Relaxed structures: amorphous Si43Se36S21

A learned potential made each cell by melting and quenching, and DFT then relaxed it at 0 K.

A cell of the glass, with its volume free (21 S, 36 Se and 43 Si atoms), relaxed in r2SCAN+rVV10:
100
Lattice="13.9991 0 0 0 13.9991 0 0 0 13.9991" pbc="T T T"
Si 7.306 0.644 0.322
Se 5.439 11.408 0.34
Se 2.829 8.061 0.503
Si 11.529 8.734 0.623
S 3.774 0.542 0.749
Se 2.284 4.08 0.769
S 9.899 5.72 0.935
Si 2.105 10.149 0.968
Si 4.502 4.282 1.229
S 12.28 10.647 1.266
Se 13.676 0.857 1.521
S 10.451 2.419 1.484
S 5.264 6.128 1.995
Se 7.312 9.048 2.147
Si 3.982 11.054 2.107
Si 10.538 7.339 2.222
Si 10.83 4.366 2.283
Si 0.149 10.128 2.255
Se 13.088 4.769 2.438
Si 3.777 7.543 2.521
Se 7.056 0.13 2.567
Si 4.868 0.91 2.57
Si 11.753 1.228 2.693
Se 5.083 3.119 3.095
Si 5.237 9.301 3.087
Se 0.57 12.107 3.405
S 10.489 13.61 3.355
Si 12.287 6.578 3.575
Si 8.629 7.778 3.566
Si 13.96 8.219 3.698
Si 2.881 12.157 3.907
S 7.965 5.801 4.134
Si 2.097 7.377 4.184
Se 3.586 0.289 4.372
Si 9.843 4.736 4.414
Se 12.379 1.992 4.763
Si 10.429 0.808 5.152
S 5.361 9.405 5.237
Se 1.949 5.512 5.517
Se 9.176 8.934 5.482
Se 11.416 5.944 5.609
Si 9.267 2.798 5.697
S 7.637 12.161 5.743
Se 13.548 9.02 5.814
Si 1.862 8.885 6.007
Si 7.262 10.052 6.034
Si 2.509 11.176 6.071
S 7.213 2.717 6.391
Se 0.624 12.366 6.729
S 10.617 13.621 6.925
Si 1.969 6.916 7.365
Si 8.8 12.643 7.489
Se 10.301 3.241 7.707
Se 3.845 11.6 7.895
Se 6.5 9.595 8.132
Si 8.085 3.548 8.158
S 0.102 6.628 8.434
Se 7.499 5.707 8.507
Se 3.831 6.283 8.548
S 9.818 11.099 8.547
Si 1.835 12.32 8.648
Se 7.252 13.747 8.799
S 2.319 0.271 9.329
Se 0.549 3.169 9.418
Si 8.217 10.098 9.511
S 8.774 8.119 9.931
S 0.606 11.094 9.919
Se 12.606 0.054 10.032
Si 0.623 1.069 10.332
Se 7.608 2.821 10.265
Si 0.677 6.506 10.495
Si 2.932 7.01 10.511
Se 12.041 9.01 10.454
Si 8.042 5.044 10.667
Se 3.526 9.191 10.893
Si 7.288 13.143 11.035
Se 10.309 5.52 11.178
Si 10.31 7.831 11.347
Si 0.593 4.293 11.381
Se 7.393 10.895 11.445
Si 1.489 10.001 11.543
S 5.225 13.63 11.501
Si 13.797 8.298 11.726
Se 4.344 2.828 11.767
S 10.032 1.703 11.962
Si 11.708 0.41 12.122
S 3.584 6.127 12.31
Se 1.334 0.987 12.491
Si 2.665 4.205 12.494
Se 6.87 5.779 12.488
Si 8.888 0.016 12.622
Se 12.915 3.809 12.9
Se 10.623 12.531 12.875
Si 5.767 3.858 13.236
S 1.719 11.337 13.203
Se 9.686 8.914 13.266
Si 13.32 1.576 13.366
Si 5.355 13.588 13.645
S 7.491 2.742 13.843
Se 13.232 7.427 13.784

A cell of the glass, with its volume free (21 S, 36 Se and 43 Si atoms), relaxed in r2SCAN+rVV10:
100
Lattice="14.1941 0 0 0 14.1941 0 0 0 14.1941" pbc="T T T"
Se 1.322 10.181 0.119
Si 8.448 0.029 0.22
Si 3.607 10.391 0.218
S 10.945 4.916 0.266
Si 9.572 12.166 0.424
S 7.527 3.893 0.52
S 6.383 13.712 0.489
Si 10.955 2.767 0.566
Se 0.296 3.471 0.642
Se 4.847 6.486 0.833
Se 11.696 12.612 1.127
Se 8.271 8.663 1.392
Si 13.541 6.524 1.668
Si 9.482 1.456 1.786
Se 1.572 6.924 1.836
Si 2.345 13.288 1.784
Si 12.781 2.785 2.03
Si 8.323 10.899 1.967
Se 12.718 8.641 2.052
Si 0.791 9.068 2.068
Si 4.144 11.71 2.139
Si 6.464 12.39 2.193
Si 6.94 3.705 2.588
Se 4.902 2.739 2.775
Si 10.846 14.003 2.769
Si 12.56 4.899 3.128
Si 0.592 13.586 3.236
S 2.373 0.659 3.263
Si 12.888 0.805 3.339
Se 4.401 8.373 3.435
Se 8.615 2.554 3.583
S 10.629 5.665 3.679
Se 6.694 5.557 3.875
S 7.18 13.498 3.912
Se 9.363 10.646 3.97
Si 3.666 10.451 4.075
Si 1.367 10.042 4.171
Si 9.278 12.918 4.234
Si 4.912 4.255 4.513
Se 2.833 5.122 4.615
Si 0.455 12.043 4.986
Si 3.183 7.335 5.08
Se 13.533 4.895 5.231
S 12.513 11.8 5.321
Se 1.117 8.172 5.482
Se 12.847 1.353 5.573
Si 11.518 5.855 5.609
Se 4.935 11.15 5.85
Se 11.63 8.042 6.281
Se 7.855 7.78 6.395
Se 9.668 13.525 6.399
Si 11.99 13.567 6.386
Se 5.624 3.359 6.486
S 1.642 12.893 6.496
Se 4.349 7.436 7.015
Se 10.228 4.999 7.293
Si 9.835 7.253 7.416
Si 1.054 10.986 7.439
Se 2.032 1.794 7.532
Si 4.388 9.684 7.541
Si 3.872 3.095 7.906
S 2.849 4.85 8.614
Si 7.343 8.082 8.567
Se 12.599 13.702 8.567
Se 13.398 3.713 8.813
Se 2.757 10.38 8.929
Se 6.165 9.953 9.007
S 12.294 9.999 9.012
Si 13.683 11.675 9.034
Si 1.43 3.316 9.133
S 6.388 6.216 9.22
Se 5.135 2.016 9.485
Se 9.427 8.104 9.508
S 2.563 13.657 10.591
Si 3.449 1.392 10.864
Si 11.945 10.81 10.925
Se 10.172 12.262 10.855
Si 12.627 3.535 10.968
S 10.494 3.662 11.104
S 1.872 2.812 11.173
Si 5.853 6.481 11.212
S 13.779 11.837 11.22
S 4.411 7.991 11.641
Se 12.869 1.438 11.874
Se 13.588 5.441 11.856
S 5.418 4.545 11.994
Se 8.719 0.947 12.31
S 7.595 10.354 12.265
Si 10.738 2.056 12.527
Se 7.805 6.778 12.594
Se 11.302 9.417 12.633
Si 9.639 10.986 12.631
Si 3.233 13.466 12.609
S 4.487 1.015 12.688
S 4.169 11.531 12.662
Si 7.154 8.819 13.635
Si 4.853 8.405 13.725
Si 6.304 5.324 13.761
S 1.652 13.751 13.996
Si 13.078 5.164 14.052

A cell of the glass, with its volume free (21 S, 36 Se and 43 Si atoms), relaxed in r2SCAN+rVV10:
100
Lattice="14.0562 0 0 0 14.0562 0 0 0 14.0562" pbc="T T T"
Se 4.186 0.787 0.012
Si 7.704 8.472 0.037
Si 4.567 6.572 0.069
Se 9.479 12.38 0.07
Si 2.672 7.908 0.202
Se 12.14 3.706 0.648
S 8.809 6.783 0.775
Si 7.442 5.139 0.869
Se 0.683 7.154 0.945
Se 3.501 9.912 0.985
Si 3.062 2.296 1.335
Si 0.175 2.982 1.321
S 10.862 9.318 1.539
S 7.379 9.868 1.605
Se 1.068 13.135 1.605
Si 9.309 10.787 1.707
Si 6.769 2.215 1.925
Se 8.636 3.544 2.015
Si 5.436 5.581 1.981
Se 10.97 0.664 2.287
Si 1.206 1.188 2.416
Si 4.754 3.4 2.575
Se 7.103 0.084 2.717
Se 0.86 4.445 3.001
Si 3.055 10.417 3.182
Si 1.257 11.866 3.519
Se 4.846 11.908 3.453
Si 9.224 13.893 3.481
Si 2.349 6.928 3.684
S 5.677 6.685 3.792
Se 9.356 11.633 3.837
S 13.394 10.995 3.969
Si 11.397 1.363 4.437
S 0.229 7.116 4.568
Si 0.726 1.323 4.716
S 4.356 3.564 4.673
Se 11.745 3.595 4.686
Si 14.036 3.522 4.924
Si 3.998 5.717 4.851
Si 2.982 8.848 4.928
S 9.542 0.812 5.355
Se 12.984 0.118 5.452
Si 2.181 12.675 5.554
Si 4.381 11.826 5.69
S 2.448 0.744 5.839
Si 0.866 8.622 5.92
Si 13.677 10.602 6.078
S 6.532 8.767 6.371
Si 4.558 9.635 6.448
Se 11.765 6.361 6.745
Se 0.892 4.231 6.894
S 0.897 11.974 7.107
S 5.531 13.045 7.06
Se 4.126 6.058 7.154
Se 7.788 5.357 7.282
Se 11.63 10.743 7.28
Si 6.16 6.967 7.494
Si 13.844 6.123 7.641
S 1.008 7.827 7.922
Se 10.556 3.397 8.506
Se 3.867 10.008 8.627
Si 4.769 12.108 8.841
Se 12.268 0.042 8.888
Si 11.222 5.655 8.854
Se 7.996 0.955 9.064
Si 12.09 11.793 9.277
Si 8.051 5.972 9.478
S 1.501 0.135 9.613
S 9.87 7.091 9.652
Se 6.294 7.387 9.75
Se 13.251 5.783 9.845
Si 9.216 2.513 10.14
Se 13.936 10.831 10.166
Si 3.429 13.475 10.188
Se 6.427 11.997 10.444
S 4.659 1.174 10.46
Se 10.069 11.71 10.453
Si 6.541 0.206 10.724
Si 12.473 0.807 11.013
Si 0.812 12.732 11.038
S 13.27 2.776 11.208
Si 8.262 4.32 11.235
Se 10.382 1.28 11.988
Se 2.093 8.323 12.013
Se 2.792 12.164 11.978
Se 10.243 4.969 12.296
S 8.593 9.245 12.282
Se 12.178 7.879 12.391
S 13.383 13.546 12.39
Si 11.647 3.195 12.549
Se 4.469 4.943 12.49
Si 10.057 10.799 12.568
S 7.327 0.448 12.693
Si 6.577 4.119 12.925
S 5.873 8 13.136
Si 0.164 8.431 13.193
Si 6.154 1.92 13.736
Si 11.766 9.732 13.674
Se 1.762 3.452 13.84
Se 13.845 10.56 13.983

A cell of the glass, with its volume free (21 S, 36 Se and 43 Si atoms), relaxed in r2SCAN+rVV10:
100
Lattice="14.0232 0 0 0 14.0232 0 0 0 14.0232" pbc="T T T"
S 7.994 11.545 0.139
Se 12.108 9 0.161
Se 11.832 0.628 0.255
S 6.915 7.004 0.296
Se 4.407 9.965 0.259
Se 5.141 4.014 0.722
Si 3.463 7.964 0.827
Si 11.61 11.126 0.862
Si 8.893 7.377 1.002
Si 6.509 2.247 1.177
Se 1.192 8.154 1.173
Si 13.707 13.689 1.162
S 5.286 0.544 1.535
Se 9.993 3.291 1.647
Si 9.439 11.068 1.666
Se 2.19 2.586 1.906
Si 6.04 5.82 1.874
Si 9.7 5.507 2.186
Se 13.141 11.821 2.408
Se 4.253 6.954 2.747
Si 8.886 9.07 2.69
Si 0.848 0.929 2.776
Si 3.75 1.228 2.837
Si 8.032 2.882 2.85
S 11.656 6.128 2.823
S 6.874 9.653 3.233
Se 9.189 12.581 3.335
Se 2.474 13.42 3.347
Si 7.712 5.109 3.407
Si 7.414 11.458 4.238
Se 5.47 12.648 4.318
Se 10.318 9.106 4.518
Se 8.25 1.525 4.723
Se 4.602 2.271 4.681
Si 11.305 7.048 4.7
Se 11.581 1.51 4.815
Si 13.87 1.567 4.835
Si 6.171 0.681 5.16
Se 13.529 7.348 5.24
S 0.742 3.5 5.254
Si 8.039 5.701 5.628
S 6.88 7.467 5.896
Se 10.254 5.646 6.178
Se 3.887 5.339 6.396
Se 7.863 10.996 6.421
Se 0.186 13.994 6.441
Si 12.038 0.583 6.875
S 7.19 4.456 7.144
Si 5.86 6.143 7.229
Si 6.096 12.061 7.323
Se 6.266 0.326 7.405
Si 0.709 3.751 7.395
Si 13.703 8.113 7.388
S 4.181 11.12 7.363
Se 10.688 12.836 7.492
S 13.255 10.186 7.554
Si 2.219 5.584 7.964
Se 1.851 7.872 7.988
Se 2.149 2.135 8.294
S 11.518 1.984 8.371
Si 12.625 3.844 8.536
Se 9.284 8.974 8.521
Se 12.393 6.808 8.695
Se 5.537 7.336 9.119
Si 4.27 11.433 9.513
Si 12.556 10.336 9.598
Si 11.485 12.434 9.622
Si 11.167 8.417 9.729
Se 6.536 11.797 9.678
Se 3.029 13.376 9.741
Si 7.601 8.076 9.849
S 2.954 5.174 9.986
Si 2.096 3.246 10.232
Se 13.17 13.896 10.233
S 13.883 3.556 10.523
S 5.974 1.823 10.574
S 3.56 9.813 10.68
S 8.727 0.004 10.92
Se 8.387 6.227 10.91
Si 4.235 0.695 11.131
Si 6.93 9.825 11.243
Se 0.19 10.424 11.18
Si 10.403 7.109 11.535
Si 9.976 12.365 11.493
S 0.288 7.096 11.66
S 2.797 2.135 11.916
Si 13.424 5.201 11.924
Si 6.99 0.626 12.043
S 11.296 5.183 11.994
Si 13.628 12.49 11.99
Si 4.971 9.105 12.197
Si 8.833 10.48 12.471
Se 5.238 13.287 12.601
Si 11.619 12.661 13.145
S 3.419 6.627 13.155
Si 10.03 8.553 13.32
Si 1.31 6.639 13.507
Se 1.199 13.146 13.498
S 7.899 1.67 13.652
Se 0.336 4.594 13.896

A cell of the glass, with its volume free (21 S, 36 Se and 43 Si atoms), relaxed in r2SCAN+rVV10:
100
Lattice="14.1954 0 0 0 14.1954 0 0 0 14.1954" pbc="T T T"
Si 0.394 5.086 0.071
S 8.757 9.331 0.28
Se 0.843 1.123 0.42
Se 6.546 1.628 0.406
Si 12.839 0.522 0.629
S 8.189 12.82 0.643
Se 9.224 4.299 0.739
Si 13.874 7.131 0.917
Si 9.596 11.199 0.855
Se 13.171 12.454 0.871
S 3.365 3.255 1.104
Se 11.645 7.158 1.555
Si 4.775 1.845 1.833
Si 1.503 2.612 2.036
S 3.997 14.069 2.039
Se 4.248 9.764 2.189
Si 14.156 4.315 2.274
S 4.911 6.171 2.276
Se 11.671 1.202 2.489
Si 1.164 7.417 2.74
Si 3.52 7.71 2.998
Se 10.376 11.288 2.997
S 8.172 2.101 3.326
Si 12.383 3.223 3.406
Si 6.105 2.694 3.602
Se 0.54 9.475 3.582
S 7.002 12.805 3.553
Si 2.933 0.174 3.873
S 10.777 4.625 3.877
Se 1.525 12.6 3.876
Si 5.464 4.977 3.98
Se 0.732 5.587 4.038
S 1.949 2.022 4.062
Si 8.404 11.265 4.099
Se 7.442 9.217 4.151
Si 5.247 9.956 4.257
Si 5.64 12.145 5.076
S 6.914 5.961 5.227
Si 3.983 8.264 5.255
Si 8.333 1.551 5.388
Se 3.799 4.715 5.527
Se 12.804 2.663 5.635
Si 4.411 14.063 5.626
S 12.858 7.808 5.725
Se 5.944 1.735 5.799
Si 0.276 9.205 5.83
Si 10.989 4.005 5.897
Si 1.296 12.273 6.138
Se 9.767 14.151 6.097
Si 5.095 6.478 6.235
Si 8.772 12.074 6.229
Se 13.549 11.192 6.522
Se 8.978 3.238 6.778
Si 2.485 9.055 6.902
S 2.961 11.201 6.942
Se 6.69 12.137 7.117
S 1.155 14.097 7.244
Se 10.142 10.771 7.489
Si 3.216 0.284 7.652
Se 11.057 5.473 7.687
Si 12.725 7.015 7.671
Se 3.308 2.486 8.236
Se 0.611 6.54 8.522
Se 5.29 6.614 8.477
Si 3.848 8.372 8.904
Se 12.029 8.533 9.217
Se 5.151 10.234 9.324
S 6.66 1.861 9.356
S 4.048 13.641 9.432
Si 9.778 11.595 9.611
S 8.297 13.102 9.575
Si 4.606 1.489 9.829
Si 14.131 8.189 9.996
Se 1.003 10.24 10.009
Se 11.762 12.594 10.194
Se 9.071 9.663 10.691
S 3.091 7.569 10.761
Se 9.401 3.254 11.174
Si 7.697 1.763 11.253
Si 2.54 9.51 11.563
Si 4.737 10.349 11.575
Si 8.59 13.762 11.6
S 14.084 7.178 11.844
Se 3.978 2.234 11.893
Si 10.912 13.354 12.209
Se 9.775 6.587 12.378
Si 6.073 2.703 12.645
S 6.434 4.812 12.644
Se 5.993 8.752 12.628
Se 12.164 9.772 12.631
Si 7.884 10.03 12.642
Se 5.084 12.413 12.568
Si 8.586 4.699 12.777
Si 7.366 12.298 12.917
S 11.805 0.965 12.966
Se 12.581 4.304 13.339
Si 14.037 8.675 13.381
S 1.775 9.638 13.539
Si 11.493 11.651 13.766
Si 10.948 5.646 14.172

A cell of the glass, with its volume free (21 S, 36 Se and 43 Si atoms), relaxed in r2SCAN+rVV10:
100
Lattice="14.2382 0 0 0 14.2382 0 0 0 14.2382" pbc="T T T"
Si 14.16 11.662 0.211
Si 5.121 2.349 0.278
Se 10.275 4.742 0.324
Si 1.251 6.515 0.341
Si 4.535 5.187 0.378
Si 7.789 14.237 0.482
Se 9.91 0.946 0.61
Si 4.746 9.058 0.721
Se 14.177 8.351 0.776
S 1.517 1.601 0.914
S 12.208 11.016 0.942
Se 14.075 4.802 0.951
Si 6.829 11.053 1.056
Se 6.184 4.037 1.474
Si 3.55 1.175 1.63
Se 6.895 8.795 1.578
Se 2.883 5.867 1.878
Si 1.59 11.616 1.893
Si 3.243 9.918 2.383
Se 6.835 0.131 2.543
Si 3.033 13.34 2.63
Si 12.297 10.798 3.034
Si 6.654 12.084 3.162
S 3.549 2.341 3.434
Si 4.39 11.66 3.516
Se 13.024 1.295 3.559
S 12.118 8.778 3.647
S 10.742 12.101 3.61
Se 9.343 6.235 3.766
Se 2.328 8.384 3.838
Se 0.201 11.546 3.846
S 9.635 2.406 4.082
Si 2.536 0.659 4.347
Se 8.607 9.486 4.936
Si 9.782 4.335 4.995
Si 11.551 2.209 5.051
Se 6.139 4.333 5.137
Si 0.403 1.065 5.174
Si 1.347 9.827 5.252
Si 9.997 11.241 5.449
Si 6.776 12.425 5.493
S 11.841 4.266 5.564
Si 9.386 7.483 5.706
Si 12.331 8.961 5.772
Si 4.172 11.9 5.853
S 5.835 0.776 6.094
Si 3.805 -0.001 6.222
Se 8.844 12.893 6.44
Si 7.985 4.596 6.466
S 0.071 8.622 6.465
Se 0.266 13.376 6.457
Se 0.416 2.801 6.598
S 11.741 10.821 6.613
S 11.286 7.385 6.695
S 2.47 10.786 6.724
S 5.845 10.919 6.746
Si 5.817 2.814 6.806
Se 11.308 0.965 6.953
Se 8.013 6.708 7.355
Se 2.763 5.112 7.715
S 7.65 3.074 7.916
Si 2.953 1.018 8.157
Si 3.933 3.178 8.171
Si 13.051 1.607 8.326
Si 0.729 0.24 8.413
Se 12.597 3.645 9.348
Se 4.839 7.539 9.62
Si 3.644 5.599 9.752
S 0.901 12.828 9.821
Se 4.278 14.218 9.799
Se 11.808 0.265 10.171
Se 4.836 3.725 10.213
S 10.277 7.905 10.257
Si 11.495 2.32 10.803
Si 2.344 13.952 10.913
S 1.925 5.759 11.04
Se 1.388 1.722 11.529
S 9.506 2.82 11.495
Se 7.181 9.463 11.53
Se 12.865 9.829 11.536
Si 6.002 7.509 11.589
S 7.613 6.089 11.727
Si 8.777 7.876 11.767
Se 12.921 6.173 11.925
Si 11.562 8.037 11.948
Se 2.23 9.346 12.156
Si 2.438 7.086 12.612
Se 12.54 2.585 12.988
Se 2.785 13.068 12.991
Se 6.492 1.097 13.153
Si 0.241 9.723 13.179
S 3.871 3.631 13.316
Si 1.223 0.444 13.417
Si 10.247 2.71 13.49
Si 4.614 7.218 13.453
Se 10.069 8.217 13.642
Se 13.434 13.625 13.561
Si 12.381 4.862 13.687
S 5.06 10.983 14.042
Se 8.444 12.137 14.054
